Relaxed structures: AlAs/GaAs on GaAs0.5P0.5(110)

Each layer is strained to the substrate's lattice, and an alloy is one quasirandom cell.

A superlattice of the two layers (Al8As16Ga8), relaxed in r2SCAN:
32
Lattice="3.9195 0 0 0 5.543 0 0 0 32.4076" pbc="T T T"
Al 0 0.016 1.022
As 1.96 4.146 1.022
Al 1.96 2.788 3.049
As 0 1.371 3.051
Al 0 0.018 5.08
As 1.96 4.144 5.079
As 0 1.373 7.109
Al 1.96 2.79 7.109
Al 0 0.018 9.138
As 1.96 4.144 9.138
As 0 1.371 11.168
Al 1.96 2.789 11.167
Al 0 0.015 13.198
As 1.96 4.141 13.197
As 0 1.372 15.225
Al 1.96 2.785 15.226
Ga 0 0.012 17.253
As 1.96 4.141 17.251
As 0 1.372 19.274
Ga 1.96 2.783 19.274
Ga 0 0.009 21.295
As 1.96 4.141 21.297
As 0 1.369 23.317
Ga 1.96 2.78 23.318
Ga 0 0.01 25.34
As 1.96 4.142 25.339
As 0 1.373 27.36
Ga 1.96 2.784 27.362
Ga 0 0.015 29.381
As 1.96 4.147 29.382
As 0 1.373 31.404
Ga 1.96 2.787 31.402
